Relaxed surfaces of Ni3InGeS2 (R-3m)

Miller indices refer to the conventional cell with roughly a = 5.2 Å, c = 13.4 Å. A slab's termination, or an adsorbate's site, needn't be the most stable one. Unless it was free, the lattice is the bulk crystal's, which may come from another functional.

A (0001) slab with CO added as an adsorbate (1 C, 2 Ge, 2 In, 6 Ni, 1 O and 4 S atoms), relaxed in RPBE with the first 8 atoms held:
16
Lattice="5.3513 0 0 -2.6757 4.6344 0 0 0 22.7013" pbc="T T F"
In 0 0 5.616
S 0 3.09 6.614
Ni 0 1.556 8.233
Ni -1.328 3.856 8.233
Ni 1.328 3.856 8.233
Ge 2.676 1.545 8.476
S 0 0 9.747
In 0 3.09 10.454
S 2.676 1.545 11.104
Ge 0.001 0 12.457
Ni 2.675 0.03 12.777
Ni 1.363 2.302 12.775
Ni 3.987 2.303 12.777
C 2.677 1.544 14.134
S 0 3.09 14.269
O 2.675 1.545 15.315

A (0001) slab with CO added as an adsorbate (1 C, 2 Ge, 2 In, 6 Ni, 1 O and 4 S atoms), relaxed in RPBE with the first 8 atoms held:
16
Lattice="5.3513 0 0 -2.6757 4.6344 0 0 0 22.7013" pbc="T T F"
In 0 0 5.616
S 0 3.09 6.614
Ni 0 1.556 8.233
Ni -1.328 3.856 8.233
Ni 1.328 3.856 8.233
Ge 2.676 1.545 8.476
S 0 0 9.747
In 0 3.09 10.454
S 2.671 1.546 11.199
Ni -1.321 2.332 12.701
Ni 1.309 2.332 12.702
Ni -0.006 4.609 12.701
Ge 5.346 0.001 12.928
S -0.007 3.091 14.287
C 5.344 0.001 15.209
O 5.342 0.002 16.351

A (0001) slab (2 Ge, 2 In, 6 Ni and 4 S atoms), relaxed in RPBE with the first 8 atoms held:
14
Lattice="5.3513 0 0 -2.6757 4.6344 0 0 0 22.7013" pbc="T T F"
In 0 0 5.616
S 0 3.09 6.614
Ni 0 1.556 8.233
Ni -1.328 3.856 8.233
Ni 1.328 3.856 8.233
Ge 2.676 1.545 8.476
S 0 0 9.747
In 0 3.09 10.454
S 2.676 1.545 11.173
Ge 0 0 12.631
Ni -1.312 2.332 12.67
Ni 1.312 2.332 12.67
Ni 0 4.604 12.67
S 0 3.09 14.255
